Relaxed surfaces of Gd3Pd4Si4 (Immm)

Miller indices refer to the conventional cell with roughly a = 13.4 Å, b = 7.0 Å, c = 4.2 Å. A slab's termination, or an adsorbate's site, needn't be the most stable one. Unless it was free, the lattice is the bulk crystal's, which may come from another functional.

A (121) slab (12 Gd, 16 Pd and 16 Si atoms, net moment 29.2 μB), relaxed in r2SCAN+rVV10:
44
Lattice="7.9578 0 0 -2.7853 9.4885 0 0 0 24.6364" pbc="T T F"
Pd -0.544 3.781 7.927
Gd 6.32 0.757 8.021
Si 0.066 6.056 8.136
Si 4.173 7.438 8.103
Pd 1.857 7.784 8.434
Si 1.087 2.113 8.541
Gd 2.712 4.82 8.548
Gd -1.219 8.696 8.57
Pd 3.555 1.614 8.723
Si 5.218 3.355 8.966
Pd 5.777 5.86 9.032
Pd 0.374 6.742 10.443
Si 1.114 9.186 10.379
Si 0.031 0.892 10.514
Gd -0.407 3.827 10.709
Pd 5.561 1.569 10.821
Gd 3.693 7.837 11.102
Pd 4.616 4.5 11.189
Gd 2.573 2.207 11.275
Si 2.152 5.195 11.402
Si -1.743 6.374 11.621
Pd -1.078 8.875 11.681
Pd 4.324 0.253 12.952
Si 4.991 2.755 13.016
Si 1.1 3.929 13.236
Pd 6.589 4.628 13.449
Gd 0.674 6.917 13.361
Gd 7.516 1.29 13.533
Pd 5.643 7.564 13.818
Gd 3.656 5.3 13.929
Si 3.219 8.234 14.12
Pd 2.877 2.386 14.192
Si -0.65 9.428 14.255
Pd 5.427 3.266 15.602
Si 5.986 5.775 15.671
Pd -0.308 7.514 15.912
Gd 4.467 0.43 16.063
Gd 0.534 4.308 16.087
Si 2.161 7.013 16.095
Pd 1.39 1.343 16.199
Si 7.034 1.686 16.532
Si 3.18 3.067 16.502
Gd 4.882 8.37 16.621
Pd 3.789 5.342 16.71

A (100) slab (6 Gd, 8 Pd and 8 Si atoms, net moment 14.7 μB), relaxed in r2SCAN+rVV10 with the first 8 atoms held:
22
Lattice="4.1511 0 0 0 6.9181 0 0 0 27.3828" pbc="T T F"
Gd 2.076 3.459 11.117
Gd 2.076 0 12.833
Si 0 2.196 12.833
Si 0 4.722 12.833
Gd 2.076 3.459 14.55
Pd 0 1.392 15.252
Pd 0 5.527 15.252
Si 2.076 0 15.823
Gd 0 0 7.751
Pd 2.076 2.064 8.548
Pd 2.076 4.854 8.548
Si 0 3.459 8.757
Si 2.076 0 9.839
Pd 0 1.383 10.457
Pd 0 5.535 10.457
Si 0 3.459 16.663
Pd 2.076 2.068 17.246
Pd 2.076 4.85 17.246
Gd 0 0 18.059
Gd 0 3.459 19.594
Si 2.076 1.227 19.668
Si 2.076 5.691 19.668

A (411) slab (15 Gd, 20 Pd and 20 Si atoms, net moment 36.7 μB), relaxed in r2SCAN+rVV10:
55
Lattice="8.068 0 0 0.2376 9.886 0 0 0 27.2665" pbc="T T F"
Si 2.045 4.279 8.321
Pd 5.154 1.566 8.399
Si 1.274 8.383 8.446
Gd 2.252 1.282 8.554
Gd 4.156 6.449 8.553
Pd 7.457 0.261 8.816
Gd 7.26 3.772 8.879
Pd 7.06 7.41 8.857
Si 4.213 3.613 9.01
Si 5.385 9.105 9.057
Pd 1.387 6.267 9.677
Pd 3.097 8.712 10.142
Si 0.055 1.721 10.682
Si 7.212 5.944 10.844
Pd 4.976 4.8 11.11
Gd 5.094 1.27 11.241
Gd 2.174 3.744 11.208
Pd 5.431 7.689 11.188
Gd 0.266 8.677 11.22
Si 3.196 6.546 11.439
Si 2.174 0.817 11.557
Pd 7.338 3.707 12.144
Pd 0.937 6.137 12.639
Si 6.145 9.06 13.184
Si 5.099 3.386 13.29
Gd 8.068 1.202 13.624
Pd 2.833 2.171 13.639
Pd 3.334 5.15 13.625
Gd 6.169 6.122 13.642
Gd 3.201 8.603 13.631
Si 1.07 3.938 13.974
Si 0.261 8.149 14.085
Pd 5.229 1.181 14.626
Pd 6.899 3.615 15.12
Si 3.997 6.507 15.71
Si 2.975 0.776 15.827
Gd 1.072 6.051 16.03
Gd 6.138 8.534 16.047
Gd 3.995 3.577 16.056
Pd 0.976 9.52 16.075
Pd 1.193 2.524 16.152
Si 7.025 1.375 16.419
Si 6.112 5.6 16.589
Pd 3.31 8.494 17.125
Pd 4.785 1.057 17.592
Si 1.025 8.108 18.213
Si 1.961 3.714 18.251
Gd 6.984 3.539 18.384
Pd 6.785 7.067 18.447
Pd 7.418 9.801 18.411
Gd 2.011 0.88 18.711
Gd 3.915 6.042 18.713
Si 5.137 8.827 18.82
Si 4.125 3.048 18.948
Pd 1.016 5.757 18.873

A (011) slab (9 Gd, 12 Pd and 12 Si atoms, net moment 22.9 μB), relaxed in r2SCAN+rVV10 with the first 11 atoms held:
33
Lattice="7.9578 0 0 -3.868 6.9545 0 0 0 25.3425" pbc="T T F"
Pd 4.608 3.064 11.249
Pd 0.438 5.516 11.249
Si 2.173 3.695 11.664
Si 4.96 0.8 12.313
Si -1.712 4.723 12.313
Gd 3.669 6.239 12.313
Si 1.075 1.828 12.963
Pd 2.81 0.007 13.377
Pd -1.36 2.46 13.377
Gd 3.645 2.812 14.093
Gd 0.686 4.552 14.093
Pd 3.496 1.267 7.961
Pd -0.593 3.669 7.961
Si 1.106 1.88 8.077
Si 5.158 2.794 8.799
Si -0.064 5.863 8.795
Gd 2.594 4.415 8.859
Si 0.038 0.065 9.254
Pd 5.581 0.54 9.774
Pd -2.244 5.138 9.767
Gd 2.56 0.951 10.552
Gd -0.408 2.7 10.552
Pd 5.431 0.374 14.805
Pd -2.312 4.931 14.812
Si 3.235 5.498 15.303
Gd 0.649 1.094 15.75
Si 6.028 2.557 15.895
Si -0.682 6.509 15.901
Pd 3.762 1.778 16.723
Pd -0.278 4.149 16.723
Si 2.169 3.695 16.788
Gd 4.87 4.614 17.567
Gd 1.7 6.521 17.574
